Relaxed structures from a DFT study of CF3CO adsorbed on Rh(111)

They can include metastable forms and reference structures, such as a clean host or a free molecule. Learned potentials proposed many of the starting structures, and made any amorphous part.

A slab (C2F3ORh64), relaxed in rev-vdW-DF2 with the first 32 atoms held:
70
Lattice="10.7803 0 0 -5.3901 9.336 0 0 0 25" pbc="T T F"
Rh 0 1.556 6
Rh 2.695 1.556 6
Rh 5.39 1.556 6
Rh 8.085 1.556 6
Rh -1.347 3.89 6
Rh 1.347 3.89 6
Rh 4.043 3.89 6
Rh 6.738 3.89 6
Rh -2.695 6.224 6
Rh 0 6.224 6
Rh 2.695 6.224 6
Rh 5.39 6.224 6
Rh -4.043 8.558 6
Rh -1.348 8.558 6
Rh 1.348 8.558 6
Rh 4.043 8.558 6
Rh 1.347 0.778 8.2
Rh 4.043 0.778 8.2
Rh 6.738 0.778 8.2
Rh 9.433 0.778 8.2
Rh 0 3.112 8.2
Rh 2.695 3.112 8.2
Rh 5.39 3.112 8.2
Rh 8.085 3.112 8.2
Rh -1.347 5.446 8.2
Rh 1.347 5.446 8.2
Rh 4.043 5.446 8.2
Rh 6.738 5.446 8.2
Rh -2.695 7.78 8.2
Rh 0 7.78 8.2
Rh 2.695 7.78 8.2
Rh 5.39 7.78 8.2
Rh 1.342 2.334 10.362
Rh 4.036 2.334 10.363
Rh 6.732 2.34 10.366
Rh 9.428 2.334 10.367
Rh -0.008 4.671 10.363
Rh 2.692 4.67 10.363
Rh 5.391 4.674 10.367
Rh 8.076 4.675 10.365
Rh -1.358 7.003 10.363
Rh 1.342 7.001 10.371
Rh 4.044 7.004 10.363
Rh 6.732 6.993 10.367
Rh -5.381 9.325 10.385
Rh -2.714 9.325 10.386
Rh -0.013 9.331 10.361
Rh 2.698 9.332 10.36
Rh -0.017 1.584 12.528
Rh 2.697 1.578 12.528
Rh 5.383 1.55 12.524
Rh 8.074 1.552 12.524
Rh -1.353 3.891 12.533
Rh 1.34 3.899 12.527
Rh 4.027 3.893 12.532
Rh 6.731 3.854 12.524
Rh -0.019 6.223 12.531
Rh 2.7 6.221 12.53
Rh -1.334 8.568 12.525
Rh 1.339 8.555 12.527
Rh 4.011 8.569 12.526
Rh -2.7 6.208 12.631
Rh 5.38 6.208 12.634
Rh -4.053 8.609 12.586
C 6.732 6.579 14.181
O -4.054 7.846 14.491
F 6.739 4.366 15.168
C 6.732 5.701 15.451
F 5.637 5.943 16.199
F -2.959 5.952 16.204

A slab (C2F3ORh64), relaxed in rev-vdW-DF2 with the first 32 atoms held:
70
Lattice="10.7803 0 0 -5.3901 9.336 0 0 0 25" pbc="T T F"
Rh 0 1.556 6
Rh 2.695 1.556 6
Rh 5.39 1.556 6
Rh 8.085 1.556 6
Rh -1.347 3.89 6
Rh 1.347 3.89 6
Rh 4.043 3.89 6
Rh 6.738 3.89 6
Rh -2.695 6.224 6
Rh 0 6.224 6
Rh 2.695 6.224 6
Rh 5.39 6.224 6
Rh -4.043 8.558 6
Rh -1.348 8.558 6
Rh 1.348 8.558 6
Rh 4.043 8.558 6
Rh 1.347 0.778 8.2
Rh 4.043 0.778 8.2
Rh 6.738 0.778 8.2
Rh 9.433 0.778 8.2
Rh 0 3.112 8.2
Rh 2.695 3.112 8.2
Rh 5.39 3.112 8.2
Rh 8.085 3.112 8.2
Rh -1.347 5.446 8.2
Rh 1.347 5.446 8.2
Rh 4.043 5.446 8.2
Rh 6.738 5.446 8.2
Rh -2.695 7.78 8.2
Rh 0 7.78 8.2
Rh 2.695 7.78 8.2
Rh 5.39 7.78 8.2
Rh -0.001 0.005 10.361
Rh 2.689 0.015 10.374
Rh 5.38 0.007 10.366
Rh 8.078 0.003 10.363
Rh -1.348 2.338 10.363
Rh 1.345 2.333 10.369
Rh 4.026 2.332 10.371
Rh 6.726 2.337 10.366
Rh -2.694 4.673 10.361
Rh 0.013 4.659 10.399
Rh 2.682 4.661 10.38
Rh 5.378 4.667 10.361
Rh -4.043 7.013 10.364
Rh -1.352 7.008 10.37
Rh 1.341 7.003 10.365
Rh 4.034 7.003 10.363
Rh -0.046 1.545 12.517
Rh 5.393 1.56 12.537
Rh 8.073 1.56 12.528
Rh -1.377 3.9 12.53
Rh 4.071 3.915 12.516
Rh 6.733 3.898 12.527
Rh -2.706 6.232 12.53
Rh -0.015 6.246 12.533
Rh 2.691 6.244 12.528
Rh 5.386 6.232 12.527
Rh -4.056 8.558 12.528
Rh -1.357 8.571 12.534
Rh 1.34 8.565 12.53
Rh 4.031 8.558 12.53
Rh 1.328 3.908 12.607
Rh 2.686 1.573 12.685
C 2.286 2.222 14.458
O 1.664 3.3 14.63
F 2.783 0.176 15.62
C 2.759 1.516 15.759
F 4.017 1.933 16.041
F 1.967 1.815 16.803

A slab (C2F3ORh64), relaxed in rev-vdW-DF2 with the first 32 atoms held:
70
Lattice="10.7803 0 0 -5.3901 9.336 0 0 0 25" pbc="T T F"
Rh 0 1.556 6
Rh 2.695 1.556 6
Rh 5.39 1.556 6
Rh 8.085 1.556 6
Rh -1.347 3.89 6
Rh 1.347 3.89 6
Rh 4.043 3.89 6
Rh 6.738 3.89 6
Rh -2.695 6.224 6
Rh 0 6.224 6
Rh 2.695 6.224 6
Rh 5.39 6.224 6
Rh -4.043 8.558 6
Rh -1.348 8.558 6
Rh 1.348 8.558 6
Rh 4.043 8.558 6
Rh 1.347 0.778 8.2
Rh 4.043 0.778 8.2
Rh 6.738 0.778 8.2
Rh 9.433 0.778 8.2
Rh 0 3.112 8.2
Rh 2.695 3.112 8.2
Rh 5.39 3.112 8.2
Rh 8.085 3.112 8.2
Rh -1.347 5.446 8.2
Rh 1.347 5.446 8.2
Rh 4.043 5.446 8.2
Rh 6.738 5.446 8.2
Rh -2.695 7.78 8.2
Rh 0 7.78 8.2
Rh 2.695 7.78 8.2
Rh 5.39 7.78 8.2
Rh 2.689 0.008 10.367
Rh 5.38 0.01 10.365
Rh 8.081 0.001 10.363
Rh 10.775 0.001 10.365
Rh 1.347 2.34 10.367
Rh 4.039 2.348 10.375
Rh 6.728 2.339 10.361
Rh 9.429 2.337 10.363
Rh 0 4.671 10.365
Rh 2.701 4.668 10.372
Rh 5.381 4.666 10.368
Rh 8.075 4.673 10.365
Rh -1.359 7.009 10.362
Rh 1.35 7 10.359
Rh 4.046 6.995 10.379
Rh 6.713 6.993 10.4
Rh -0.007 1.562 12.528
Rh 2.688 1.571 12.533
Rh 5.388 1.555 12.53
Rh 8.078 1.557 12.527
Rh -1.35 3.895 12.527
Rh 1.328 3.896 12.535
Rh 6.768 3.875 12.519
Rh -2.685 6.233 12.53
Rh -0.014 6.233 12.527
Rh 2.645 6.253 12.52
Rh -4.045 8.575 12.531
Rh -1.354 8.566 12.529
Rh 1.335 8.566 12.526
Rh 4.029 8.582 12.53
Rh 5.394 6.24 12.604
Rh 4.037 3.906 12.684
C 4.394 4.574 14.457
O 5.021 5.65 14.624
F 3.736 2.567 15.611
C 3.894 3.896 15.761
F 2.693 4.428 16.091
F 4.747 4.102 16.78

A slab (C2F3ORh64), relaxed in rev-vdW-DF2 with the first 32 atoms held:
70
Lattice="10.7803 0 0 -5.3901 9.336 0 0 0 25" pbc="T T F"
Rh 0 1.556 6
Rh 2.695 1.556 6
Rh 5.39 1.556 6
Rh 8.085 1.556 6
Rh -1.347 3.89 6
Rh 1.347 3.89 6
Rh 4.043 3.89 6
Rh 6.738 3.89 6
Rh -2.695 6.224 6
Rh 0 6.224 6
Rh 2.695 6.224 6
Rh 5.39 6.224 6
Rh -4.043 8.558 6
Rh -1.348 8.558 6
Rh 1.348 8.558 6
Rh 4.043 8.558 6
Rh 1.347 0.778 8.2
Rh 4.043 0.778 8.2
Rh 6.738 0.778 8.2
Rh 9.433 0.778 8.2
Rh 0 3.112 8.2
Rh 2.695 3.112 8.2
Rh 5.39 3.112 8.2
Rh 8.085 3.112 8.2
Rh -1.347 5.446 8.2
Rh 1.347 5.446 8.2
Rh 4.043 5.446 8.2
Rh 6.738 5.446 8.2
Rh -2.695 7.78 8.2
Rh 0 7.78 8.2
Rh 2.695 7.78 8.2
Rh 5.39 7.78 8.2
Rh 0.003 0.003 10.364
Rh 8.072 0.001 10.361
Rh -1.348 2.34 10.361
Rh 1.345 2.336 10.371
Rh 4.038 2.332 10.367
Rh 6.728 2.333 10.365
Rh -2.695 4.675 10.365
Rh -0.005 4.694 10.398
Rh 2.688 4.672 10.365
Rh 5.384 4.67 10.363
Rh -4.043 7.006 10.36
Rh -1.355 7.012 10.369
Rh 1.329 7.002 10.377
Rh 4.033 7.005 10.364
Rh -2.692 9.332 10.374
Rh -0.015 9.331 10.373
Rh -0.008 1.558 12.531
Rh 2.694 1.556 12.534
Rh 5.386 1.569 12.535
Rh 8.083 1.562 12.528
Rh -1.359 3.879 12.526
Rh 1.35 3.881 12.532
Rh 4.038 3.893 12.53
Rh 6.729 3.888 12.53
Rh -2.741 6.208 12.517
Rh 2.705 6.224 12.53
Rh 5.377 6.228 12.527
Rh -4.062 8.562 12.529
Rh 1.376 8.58 12.516
Rh 4.037 8.564 12.528
Rh -0.001 6.211 12.609
Rh -1.347 8.555 12.687
C -0.972 7.896 14.459
O -0.354 6.815 14.627
F 3.014 0.151 15.601
C -1.336 8.649 15.769
F 5.126 0.044 16.157
F -1.647 7.789 16.756

A slab (C2F3ORh64), relaxed in rev-vdW-DF2 with the first 32 atoms held:
70
Lattice="10.7803 0 0 -5.3901 9.336 0 0 0 25" pbc="T T F"
Rh 0 1.556 6
Rh 2.695 1.556 6
Rh 5.39 1.556 6
Rh 8.085 1.556 6
Rh -1.347 3.89 6
Rh 1.347 3.89 6
Rh 4.043 3.89 6
Rh 6.738 3.89 6
Rh -2.695 6.224 6
Rh 0 6.224 6
Rh 2.695 6.224 6
Rh 5.39 6.224 6
Rh -4.043 8.558 6
Rh -1.348 8.558 6
Rh 1.348 8.558 6
Rh 4.043 8.558 6
Rh 1.347 0.778 8.2
Rh 4.043 0.778 8.2
Rh 6.738 0.778 8.2
Rh 9.433 0.778 8.2
Rh 0 3.112 8.2
Rh 2.695 3.112 8.2
Rh 5.39 3.112 8.2
Rh 8.085 3.112 8.2
Rh -1.347 5.446 8.2
Rh 1.347 5.446 8.2
Rh 4.043 5.446 8.2
Rh 6.738 5.446 8.2
Rh -2.695 7.78 8.2
Rh 0 7.78 8.2
Rh 2.695 7.78 8.2
Rh 5.39 7.78 8.2
Rh 2.695 0.006 10.367
Rh 5.387 0.014 10.375
Rh 8.076 0.005 10.36
Rh 10.776 0.004 10.363
Rh 1.348 2.337 10.365
Rh 4.048 2.334 10.372
Rh 6.729 2.332 10.368
Rh 9.422 2.339 10.365
Rh -0.011 4.675 10.362
Rh 2.698 4.666 10.36
Rh 5.394 4.661 10.379
Rh 8.061 4.659 10.399
Rh -1.354 7.01 10.367
Rh 1.337 7.012 10.364
Rh 4.039 7.003 10.363
Rh 6.732 7.003 10.365
Rh 8.116 1.541 12.52
Rh -0.003 1.561 12.528
Rh 2.675 1.562 12.535
Rh -1.337 3.9 12.529
Rh 1.334 3.899 12.527
Rh 3.993 3.918 12.521
Rh -2.698 6.241 12.531
Rh -0.007 6.233 12.529
Rh 2.682 6.232 12.527
Rh 5.376 6.249 12.53
Rh -4.05 8.565 12.528
Rh -1.355 8.573 12.533
Rh 1.346 8.557 12.53
Rh 4.035 8.559 12.527
Rh 6.741 3.908 12.603
Rh 5.383 1.573 12.687
C 5.766 2.229 14.457
O 6.387 3.311 14.619
F 4.67 0.392 15.574
C 5.381 1.516 15.781
F 6.501 1.183 16.457
F 4.642 2.342 16.55
